Relaxed structures: Fm-3m SrSe(100) on Pm-3m SrZrO3(100)

4 cells of SrSe(100) on 5 of SrZrO3(100), with [01-1] along [012]; the film is strained by +4.7% and +4.7% in the plane and −1.5% along its normal. The learned potential PET-MAD placed the film on the substrate, for up to three pairs of terminations. DFT then relaxed up to 6 Å on each side of the interface, with the rest of the substrate held and the rest of the film rigid, and the same atoms of each slab alone.

The interface (75 O, 24 Se, 49 Sr and 25 Zr atoms), relaxed in r2SCAN+rVV10:
173
Lattice="4.1398 8.2797 0 -8.2797 4.1398 0 0 0 50.4" pbc="T T F"
O -2.088 2.053 6.827
O -6.228 6.193 6.827
O -2.088 6.193 6.827
O 2.052 6.193 6.827
O -2.088 10.333 6.827
Sr -8.268 4.151 7.138
Sr -4.128 4.151 7.138
Sr 0.012 4.151 7.138
Sr -4.128 8.29 7.138
Sr 0.012 8.29 7.138
Zr -2.071 2.069 8.852
O -0.002 2.063 8.909
O -6.213 4.137 8.909
O -2.073 4.137 8.909
O 2.067 4.137 8.909
Zr -6.21 6.209 8.852
O -4.142 6.203 8.909
Zr -2.071 6.209 8.852
O -0.003 6.203 8.909
Zr 2.069 6.209 8.852
O -2.073 8.277 8.909
O 2.067 8.277 8.909
O -4.142 10.342 8.909
Zr -2.071 10.349 8.852
O -0.002 10.342 8.909
O -2.07 2.069 10.984
Sr -4.14 4.137 11.045
Sr 0 4.137 11.045
O -6.21 6.209 10.984
O -2.07 6.209 10.984
O 2.069 6.209 10.984
Sr -4.14 8.277 11.045
Sr 0 8.277 11.045
O -2.07 10.348 10.984
Sr -4.14 12.417 11.045
O -4.14 2.07 13.04
Zr -2.07 2.07 13.04
O 0 2.07 13.04
O -6.21 4.14 13.04
O -2.07 4.14 13.04
O 2.07 4.14 13.04
Zr -6.21 6.21 13.04
O -4.14 6.21 13.04
Zr -2.07 6.21 13.04
O 0 6.21 13.04
Zr 2.07 6.21 13.04
O -2.07 8.28 13.04
O 2.07 8.28 13.04
O -4.14 10.35 13.04
Zr -2.07 10.35 13.04
Sr 0 0 15.11
O -2.07 2.07 15.11
Sr -4.14 4.14 15.11
Sr 0 4.14 15.11
O -6.21 6.21 15.11
O -2.07 6.21 15.11
O 2.07 6.21 15.11
Sr -4.14 8.28 15.11
Sr 0 8.28 15.11
O -2.07 10.35 15.11
O -4.14 2.07 17.18
Zr -2.07 2.07 17.18
O 0 2.07 17.18
O -6.21 4.14 17.18
O -2.07 4.14 17.18
O 2.07 4.14 17.18
Zr -6.21 6.21 17.18
O -4.14 6.21 17.18
Zr -2.07 6.21 17.18
O 0 6.21 17.18
Zr 2.07 6.21 17.18
O -2.07 8.28 17.18
O 2.07 8.28 17.18
O -4.14 10.35 17.18
Zr -2.07 10.35 17.18
Sr 0 0 19.25
O -2.07 2.07 19.25
Sr -4.14 4.14 19.25
Sr 0 4.14 19.25
O -6.21 6.21 19.25
O -2.07 6.21 19.25
O 2.07 6.21 19.25
Sr -4.14 8.28 19.25
Sr 0 8.28 19.25
O -2.07 10.35 19.25
O -0.018 1.927 21.065
O -2.155 4.138 21.14
O -4.118 10.504 21.102
O -2.026 8.271 21.23
Zr -2.05 2.088 21.326
O 0.016 6.111 21.35
Zr -6.223 6.197 21.286
Zr -2.073 6.203 21.3
Zr 2.082 6.236 21.289
O -6.191 8.285 21.311
Zr -2.072 10.343 21.331
O -6.061 4.131 21.431
O -4.156 6.312 21.385
O 1.937 8.299 21.432
O 0.003 10.339 21.559
Sr 0.044 4.228 23.329
O 2.521 6.17 23.316
O -6.736 6.273 23.293
Sr -4.197 8.281 23.298
Sr -4.135 12.402 23.321
O -1.74 2.419 23.44
Sr -4.027 4.07 23.437
O -2.04 6.041 23.359
O -2.395 10.062 23.436
Sr -0.065 8.376 23.484
O -4.144 6.245 24.834
O -6.183 4.131 24.925
O 0.01 6.245 24.919
O 2.084 8.32 24.944
O -6.2 8.294 25.027
O -4.116 2.08 25.163
Zr -6.168 6.233 25.159
Zr 2.024 6.203 25.227
Zr -2.093 6.208 25.342
Zr -1.98 2.02 25.432
Zr -2.12 10.426 25.426
O -1.881 8.252 25.731
O 0.118 2.083 25.845
O -2.229 4.198 25.825
O -4.214 10.37 25.836
Sr -3.204 4.112 28.143
Se 0.407 5.429 28.114
Se -4.241 6.986 28.099
Sr -0.799 8.277 28.076
Se -2.092 1.19 28.211
Se -1.913 11.23 28.201
Sr 0.767 2.295 28.255
Sr -4.741 10.096 28.264
Sr 0.134 5.24 31.228
Sr -4.048 7.168 31.23
Se -0.958 8.265 31.229
Sr -1.996 1.029 31.272
Sr -6.091 3.086 31.274
Se -2.975 4.137 31.25
Se -7.192 6.204 31.276
Se -5.015 10.34 31.29
Se -1.965 1.027 34.338
Se -6.105 3.097 34.338
Sr -3 4.132 34.338
Se 0.105 5.167 34.338
Sr -7.14 6.202 34.338
Se -4.035 7.237 34.338
Sr -0.93 8.271 34.338
Sr -5.07 10.341 34.338
Sr -1.965 1.027 37.418
Sr -6.105 3.097 37.418
Se -3 4.132 37.418
Sr 0.105 5.167 37.418
Se -7.14 6.202 37.418
Sr -4.035 7.237 37.418
Se -0.93 8.271 37.418
Se -5.07 10.341 37.418
Se -1.97 1.027 40.492
Se -6.11 3.097 40.492
Sr -2.993 4.138 40.517
Se 0.1 5.167 40.492
Sr -7.133 6.207 40.517
Se -4.04 7.237 40.492
Sr -0.923 8.277 40.517
Sr -5.063 10.347 40.517
Sr -1.968 1.027 43.505
Sr -6.108 3.097 43.505
Sr 0.102 5.167 43.505
Sr -4.038 7.237 43.505
Se -3.005 4.131 43.59
Se -7.145 6.2 43.59
Se -0.935 8.27 43.59
Se -5.075 10.34 43.59

The strained slab of Fm-3m SrSe(100) alone (24 Se and 24 Sr atoms), relaxed in r2SCAN+rVV10:
48
Lattice="4.1398 8.2797 0 -8.2797 4.1398 0 0 0 28.8" pbc="T T F"
Se -1.956 1.024 6.689
Se -6.096 3.094 6.689
Se 0.113 5.164 6.689
Se -4.026 7.234 6.689
Sr -2.989 4.129 6.774
Sr -7.129 6.199 6.774
Sr -0.92 8.269 6.774
Sr -5.059 10.339 6.774
Sr -1.953 1.026 9.761
Sr -6.093 3.095 9.761
Se -2.99 4.131 9.787
Sr 0.117 5.165 9.761
Se -7.13 6.201 9.787
Sr -4.023 7.235 9.761
Se -0.92 8.271 9.787
Se -5.06 10.341 9.787
Se -1.952 1.025 12.859
Se -6.092 3.094 12.859
Sr -2.987 4.129 12.859
Se 0.118 5.164 12.859
Sr -7.127 6.199 12.859
Se -4.022 7.234 12.859
Sr -0.917 8.269 12.859
Sr -5.057 10.339 12.859
Sr -1.952 1.025 15.939
Sr -6.092 3.094 15.939
Se -2.987 4.129 15.939
Sr 0.118 5.164 15.939
Se -7.127 6.199 15.939
Sr -4.022 7.234 15.939
Se -0.917 8.269 15.939
Se -5.057 10.339 15.939
Se -1.957 1.025 19.013
Se -6.097 3.095 19.013
Sr -2.98 4.135 19.038
Se 0.113 5.165 19.013
Sr -7.12 6.205 19.038
Se -4.027 7.234 19.013
Sr -0.91 8.275 19.038
Sr -5.05 10.345 19.038
Sr -1.955 1.025 22.026
Sr -6.095 3.095 22.026
Sr 0.115 5.165 22.026
Sr -4.025 7.235 22.026
Se -2.992 4.128 22.111
Se -7.132 6.198 22.111
Se -0.922 8.268 22.111
Se -5.062 10.338 22.111

The interface (75 O, 24 Se, 49 Sr and 25 Zr atoms), relaxed in r2SCAN+rVV10:
173
Lattice="4.1398 8.2797 0 -8.2797 4.1398 0 0 0 50.4" pbc="T T F"
Zr -2.072 2.065 6.962
O 0.002 2.064 6.975
O -6.204 4.136 6.974
O -2.064 4.136 6.974
Zr -6.212 6.205 6.962
O -4.138 6.204 6.975
Zr -2.072 6.205 6.962
O 0.002 6.204 6.975
Zr 2.068 6.205 6.962
O -6.204 8.276 6.974
O -2.064 8.276 6.974
O 2.075 8.276 6.974
O -4.138 10.344 6.975
Zr -2.072 10.345 6.962
O 0.002 10.344 6.975
Sr -4.148 4.134 8.795
Sr -0.008 4.134 8.795
Sr -4.148 8.274 8.795
Sr -0.008 8.274 8.795
Sr 4.132 8.274 8.795
O -2.065 2.068 8.915
O -6.205 6.208 8.915
O -2.065 6.208 8.915
O 2.075 6.208 8.915
O -2.065 10.348 8.915
O -4.136 2.07 11.001
Zr -2.069 2.069 11.007
O 0.004 2.07 11.001
O -6.196 4.139 11.004
O -2.056 4.139 11.004
Zr -6.209 6.209 11.007
O -4.136 6.21 11.001
Zr -2.069 6.209 11.007
O 0.004 6.21 11.001
Zr 2.071 6.209 11.007
O -6.196 8.279 11.004
O -2.056 8.279 11.004
O 2.084 8.279 11.004
O -4.136 10.35 11.001
Zr -2.069 10.349 11.007
Sr 0 0 13.052
O -2.07 2.07 13.052
Sr -4.14 4.14 13.052
Sr 0 4.14 13.052
O -6.21 6.21 13.052
O -2.07 6.21 13.052
O 2.07 6.21 13.052
Sr -4.14 8.28 13.052
Sr 0 8.28 13.052
O -2.07 10.35 13.052
O -4.14 2.07 15.122
Zr -2.07 2.07 15.122
O 0 2.07 15.122
O -6.21 4.14 15.122
O -2.07 4.14 15.122
O 2.07 4.14 15.122
Zr -6.21 6.21 15.122
O -4.14 6.21 15.122
Zr -2.07 6.21 15.122
O 0 6.21 15.122
Zr 2.07 6.21 15.122
O -2.07 8.28 15.122
O 2.07 8.28 15.122
O -4.14 10.35 15.122
Zr -2.07 10.35 15.122
Sr 0 0 17.192
O -2.07 2.07 17.192
Sr -4.14 4.14 17.192
Sr 0 4.14 17.192
O -6.21 6.21 17.192
O -2.07 6.21 17.192
O 2.07 6.21 17.192
Sr -4.14 8.28 17.192
Sr 0 8.28 17.192
O -2.07 10.35 17.192
O -4.14 2.07 19.262
Zr -2.07 2.07 19.262
O 0 2.07 19.262
O -6.21 4.14 19.262
O -2.07 4.14 19.262
O 2.07 4.14 19.262
Zr -6.21 6.21 19.262
O -4.14 6.21 19.262
Zr -2.07 6.21 19.262
O 0 6.21 19.262
Zr 2.07 6.21 19.262
O -2.07 8.28 19.262
O 2.07 8.28 19.262
O -4.14 10.35 19.262
Zr -2.07 10.35 19.262
O -2.061 1.744 21.227
Sr -4.21 4.232 21.242
Sr 0.046 8.297 21.178
Sr -0.027 0.057 21.269
Sr 0.101 4.222 21.271
Sr -3.973 8.329 21.349
O -2.093 10.304 21.345
O -6.218 6.039 21.364
O 1.883 6.282 21.367
O -2.035 6.362 21.355
O -1.814 4.177 22.958
O -4.179 2.378 23.053
O -0.031 2 23.247
Zr -2.119 2.158 23.212
O -4.101 10.287 23.211
O -6.177 8.311 23.298
O -4.195 6.081 23.407
O 1.981 8.316 23.402
Zr -6.259 6.232 23.474
Zr -2.094 6.168 23.487
Zr 2.127 6.254 23.465
O -2.207 8.22 23.455
Zr -2.041 10.318 23.474
O -6.356 4.122 23.817
O 0.019 6.234 23.832
Sr -0.137 0.387 25.225
O -2.258 2.274 25.183
Sr -4.221 3.893 25.197
Sr -0.308 4.104 25.203
Sr -4.227 8.323 25.157
Sr 0.353 8.291 25.26
O -2.403 5.597 25.486
O 2.682 6.501 25.508
O -6.613 6.651 25.519
O -1.486 9.93 25.477
Se 0.148 6.089 27.942
Se -1.627 1.665 28.046
Se -5.816 4.086 28.004
Sr -2.732 5.298 27.995
Sr -6.86 6.89 28.013
Sr 3.038 6.853 28.033
Sr -1.106 9.456 28.029
Se -3.933 8.162 28.149
Sr -1.811 1.885 31.077
Se 1.288 2.956 31.122
Sr -5.966 4.009 31.115
Se -2.847 5.028 31.102
Sr 0.214 6.055 31.101
Se 3.331 7.04 31.125
Se -0.821 9.187 31.096
Sr -3.917 8.128 31.189
Se -1.832 1.913 34.2
Sr 1.273 2.948 34.2
Se -5.972 3.983 34.2
Sr -2.867 5.018 34.2
Se 0.238 6.053 34.2
Sr 3.343 7.088 34.2
Se -3.902 8.123 34.2
Sr -0.797 9.158 34.2
Sr -1.832 1.913 37.28
Se 1.273 2.948 37.28
Sr -5.972 3.983 37.28
Se -2.867 5.018 37.28
Sr 0.238 6.053 37.28
Se 3.343 7.088 37.28
Sr -3.902 8.123 37.28
Se -0.797 9.158 37.28
Se -1.837 1.913 40.354
Sr 1.28 2.954 40.379
Se -5.976 3.983 40.354
Sr -2.86 5.024 40.379
Se 0.233 6.053 40.354
Sr 3.35 7.093 40.379
Se -3.906 8.123 40.354
Sr -0.79 9.164 40.379
Sr -1.834 1.913 43.367
Sr -5.974 3.983 43.367
Sr 0.236 6.053 43.367
Sr -3.904 8.123 43.367
Se 1.268 2.947 43.452
Se -2.872 5.017 43.452
Se 3.338 7.087 43.452
Se -0.802 9.156 43.452
